Relaxed surfaces of ScHf2N3 (P-3m1)

Miller indices refer to the conventional cell with roughly a = 3.2 Å, c = 7.8 Å. A slab's termination, or an adsorbate's site, needn't be the most stable one. Unless it was free, the lattice is the bulk crystal's, which may come from another functional.

A (10-13) slab (12 Hf, 18 N and 6 Sc atoms), relaxed in r2SCAN with the first 14 atoms held:
36
Lattice="3.1922 0 0 1.5961 11.4008 0 0 0 26.0516" pbc="T T F"
N 3.192 5.801 10.964
Sc 1.596 7.379 11.294
N 3.192 8.957 11.624
Hf 1.596 10.505 11.922
N 1.596 0.673 12.242
Hf 3.192 2.242 12.562
N 1.596 3.79 12.861
Sc 3.192 5.368 13.191
N 1.596 6.945 13.52
Hf 3.192 8.494 13.819
N 1.596 10.063 14.139
Hf 1.596 0.23 14.459
N 3.192 1.779 14.758
Sc 1.596 3.357 15.088
Sc 3.192 0.178 7.581
N 1.596 1.639 7.827
Hf 3.192 3.161 8.28
N 1.596 4.73 8.392
Hf 3.192 6.222 8.874
N 1.596 7.734 9.092
Sc 3.192 9.301 9.363
N 1.597 10.95 9.684
Hf 1.596 1.079 10.036
N 3.192 2.674 10.366
Hf 1.596 4.24 10.683
N 3.192 4.914 15.436
Hf 1.596 6.469 15.678
N 3.192 8.066 16.081
Hf 1.596 9.704 16.539
N 3.192 11.218 16.632
Sc 3.192 1.403 16.924
N 1.596 2.938 17.326
Hf 3.192 4.446 17.501
N 1.596 5.935 17.943
Hf 3.192 7.595 18.171
N 1.596 8.854 18.41

A (10-11) slab (20 Hf, 30 N and 10 Sc atoms), relaxed in r2SCAN:
60
Lattice="6.3843 0 0 1.5961 8.2969 0 0 0 28.0327" pbc="T T F"
Sc 1.596 7.988 7.601
N 3.082 6.608 8.027
N 6.494 6.607 8.018
Hf 4.793 5.349 8.438
Hf 1.595 5.17 8.551
N 3.214 3.676 8.761
N 6.357 3.729 8.829
Hf 4.777 2.217 9.233
Hf 1.613 2.173 9.263
N 6.386 0.594 9.604
N 3.19 0.709 9.729
Sc 3.224 7.434 10.091
Sc 6.352 7.44 10.087
N 1.592 5.807 10.549
N 4.789 5.838 10.49
Hf 3.201 4.287 11.022
Hf 6.373 4.3 11.018
N 1.588 2.748 11.368
N 4.797 2.746 11.356
Hf 3.196 1.243 11.847
Hf 6.382 1.216 11.799
N 3.196 8.022 12.298
N 6.38 8.026 12.3
Sc 1.598 6.444 12.711
Sc 4.786 6.455 12.704
N 3.19 4.919 13.172
N 6.384 4.912 13.16
Hf 1.599 3.39 13.571
Hf 4.782 3.39 13.569
N 3.192 1.843 14.031
N 6.385 1.848 14.002
Hf 1.593 0.301 14.462
Hf 4.794 0.301 14.464
N 1.598 7.07 14.861
N 4.788 7.076 14.872
Sc 3.19 5.544 15.322
Sc 6.387 5.533 15.328
N 1.592 3.966 15.735
N 4.792 3.963 15.733
Hf 6.381 2.448 16.186
Hf 3.194 2.475 16.233
N 1.604 0.943 16.665
N 4.78 0.945 16.677
Hf 1.587 7.702 17.011
Hf 4.8 7.689 17.014
N 3.196 6.181 17.484
N 6.383 6.15 17.543
Sc 4.821 4.548 17.946
Sc 1.564 4.554 17.941
N 6.386 2.982 18.304
N 3.191 3.097 18.429
Hf 1.579 1.518 18.769
Hf 4.8 1.475 18.799
N 4.816 8.259 19.203
N 6.363 0.015 19.272
Hf 3.193 6.818 19.482
Hf 6.38 6.639 19.594
N 1.706 5.38 20.006
N 4.678 5.381 20.015
Sc 3.193 4 20.432

A (10-14) slab (14 Hf, 21 N and 7 Sc atoms), relaxed in r2SCAN with the first 18 atoms held:
42
Lattice="3.1922 0 0 0 13.5453 0 0 0 27.2251" pbc="T T F"
Sc 0 4.518 11.742
N 0 11.29 11.742
N 1.596 6.034 12.29
Hf 1.596 12.799 12.279
N 0 0.745 12.791
Hf 0 7.525 12.802
Sc 1.596 2.261 13.339
N 1.596 9.034 13.339
N 0 3.777 13.886
Hf 0 10.542 13.876
Hf 1.596 5.268 14.399
N 1.596 12.033 14.388
Sc 0 0.004 14.935
N 0 6.777 14.935
N 1.596 1.52 15.483
Hf 1.596 8.285 15.472
Hf 0 3.011 15.995
N 0 9.776 15.984
N 0 13.159 7.663
Hf 1.596 0.798 8.088
N 0 2.407 8.578
Hf 1.596 3.811 9.205
N 1.596 10.687 9.262
Hf 0 11.942 9.329
N 0 5.277 9.591
N 1.596 0.055 10.11
Sc 1.596 6.736 10.203
Hf 0 1.548 10.732
N 0 8.244 10.748
Hf 1.596 9.752 11.047
N 1.596 3.035 11.182
N 1.596 4.504 16.516
Sc 1.596 11.385 16.538
Hf 0 6.026 17.064
N 0 12.872 17.068
Hf 1.596 0.796 17.495
N 1.596 7.501 17.597
Sc 0 8.953 18.082
N 0 2.203 18.182
Hf 1.596 3.74 18.524
N 0 5.177 19.187
Sc 1.596 6.588 19.627
